Relaxed crystal structures

TaOCl2 (Pmmn), relaxed in r2SCAN+rVV10:
{"group": "Pmmn", "origin": 2, "cell": {"a": 3.831, "b": 12.515, "c": 6.64}, "sites": [["Ta", "2a", 0.25, 0.25, 0.0875], ["Ta", "2a", 0.25, 0.25, 0.6511], ["O", "2b", 0.25, 0.75, 0.3614], ["O", "2b", 0.25, 0.75, 0.8993], ["Cl", "4e", 0.25, 0.0939, 0.8689], ["Cl", "4e", 0.25, 0.1153, 0.3698]]}

TaWO2Cl5 (Immm), relaxed in r2SCAN+rVV10:
{"group": "Immm", "cell": {"a": 3.781, "b": 12.28, "c": 16.772}, "sites": [["Ta", "4i", 0, 0, 0.3079], ["W", "4i", 0, 0, 0.0804], ["O", "4j", 0.5, 0, 0.0847], ["O", "4j", 0.5, 0, 0.2939], ["Cl", "4g", 0, 0.1597, 0], ["Cl", "8l", 0, 0.1335, 0.1919], ["Cl", "8l", 0, 0.1426, 0.3949]]}

W2O3Cl4 (Pnnm), relaxed in r2SCAN+rVV10:
{"group": "Pnnm", "cell": {"a": 6.395, "b": 15.026, "c": 3.747}, "sites": [["W", "4g", 0.274, 0.0424, 0], ["O", "2a", 0, 0, 0], ["O", "4g", 0.2075, 0.5363, 0], ["Cl", "4g", 0.1467, 0.1853, 0], ["Cl", "4g", 0.3815, 0.8851, 0]]}

WOCl3 (Immm), relaxed in r2SCAN+rVV10:
{"group": "Immm", "cell": {"a": 3.74, "b": 9.88, "c": 12.06}, "sites": [["W", "4g", 0, 0.1513, 0], ["O", "4h", 0, 0.3629, 0.5], ["Cl", "4i", 0, 0, 0.1598], ["Cl", "8l", 0, 0.3195, 0.131]]}

NaTl2O2Cl3 (Pmmn), relaxed in r2SCAN+rVV10:
{"group": "Pmmn", "origin": 2, "cell": {"a": 4.111, "b": 3.735, "c": 22.399}, "sites": [["Tl", "2b", 0.25, 0.75, 0.8673], ["Tl", "2b", 0.25, 0.75, 0.2301], ["O", "2a", 0.25, 0.25, 0.1655], ["O", "2a", 0.25, 0.25, 0.8026], ["Cl", "2a", 0.25, 0.25, 0.9486], ["Cl", "2a", 0.25, 0.25, 0.3113], ["Na", "2a", 0.25, 0.25, 0.4423], ["Cl", "2a", 0.25, 0.25, 0.5651]]}

TlBiO2Cl2 (Pmmn), relaxed in r2SCAN:
{"group": "Pmmn", "origin": 2, "cell": {"a": 4.002, "b": 3.811, "c": 16.258}, "sites": [["Tl", "2b", 0.25, 0.75, 0.0698], ["O", "2a", 0.25, 0.25, 0.9786], ["Cl", "2a", 0.25, 0.25, 0.1805], ["Bi", "2a", 0.25, 0.25, 0.423], ["O", "2b", 0.25, 0.75, 0.5014], ["Cl", "2a", 0.25, 0.25, 0.661]]}

TlYO2Cl2 (Pmmn), relaxed in r2SCAN:
{"group": "Pmmn", "origin": 2, "cell": {"a": 3.923, "b": 3.789, "c": 16.302}, "sites": [["Tl", "2b", 0.25, 0.75, 0.0719], ["O", "2a", 0.25, 0.25, 0.9787], ["Cl", "2a", 0.25, 0.25, 0.1825], ["Y", "2a", 0.25, 0.25, 0.4313], ["O", "2b", 0.25, 0.75, 0.5008], ["Cl", "2a", 0.25, 0.25, 0.6583]]}

AgInOCl2 (Pmmn), relaxed in r2SCAN:
{"group": "Pmmn", "origin": 2, "cell": {"a": 4.047, "b": 3.588, "c": 14.379}, "sites": [["In", "2b", 0.25, 0.75, 0.0697], ["O", "2a", 0.25, 0.25, 0.9753], ["Cl", "2a", 0.25, 0.25, 0.1944], ["Ag", "2a", 0.25, 0.25, 0.4129], ["Cl", "2a", 0.25, 0.25, 0.6061]]}

AgInOCl2 (Pmmn), relaxed in r2SCAN+rVV10:
{"group": "Pmmn", "origin": 2, "cell": {"a": 4.031, "b": 3.573, "c": 14.003}, "sites": [["In", "2b", 0.25, 0.75, 0.0717], ["O", "2a", 0.25, 0.25, 0.9745], ["Cl", "2a", 0.25, 0.25, 0.1995], ["Ag", "2a", 0.25, 0.25, 0.4148], ["Cl", "2a", 0.25, 0.25, 0.61]]}

AgInOCl2 (Pmmn), relaxed in r2SCAN+rVV10:
{"group": "Pmmn", "origin": 2, "cell": {"a": 4.055, "b": 3.575, "c": 27.646}, "sites": [["In", "2b", 0.25, 0.75, 0.8908], ["In", "2b", 0.25, 0.75, 0.1812], ["O", "2a", 0.25, 0.25, 0.1322], ["O", "2a", 0.25, 0.25, 0.8418], ["Cl", "2a", 0.25, 0.25, 0.9555], ["Cl", "2a", 0.25, 0.25, 0.246], ["Ag", "2a", 0.25, 0.25, 0.3528], ["Cl", "2a", 0.25, 0.25, 0.6549], ["Cl", "2a", 0.25, 0.25, 0.4517], ["Ag", "2a", 0.25, 0.25, 0.5541]]}

AgInOCl2 (Cmcm), relaxed in r2SCAN+rVV10:
{"group": "Cmcm", "cell": {"a": 3.566, "b": 55.415, "c": 4.051}, "sites": [["Cl", "4c", 0, 0.0255, 0.25], ["Ag", "4c", 0, 0.4774, 0.25], ["Ag", "4c", 0, 0.0747, 0.25], ["Cl", "4c", 0, 0.4245, 0.25], ["Cl", "4c", 0, 0.127, 0.25], ["In", "4c", 0, 0.6594, 0.25], ["O", "4c", 0, 0.3291, 0.25], ["O", "4c", 0, 0.1839, 0.25], ["In", "4c", 0, 0.8046, 0.25], ["Cl", "4c", 0, 0.2723, 0.25]]}
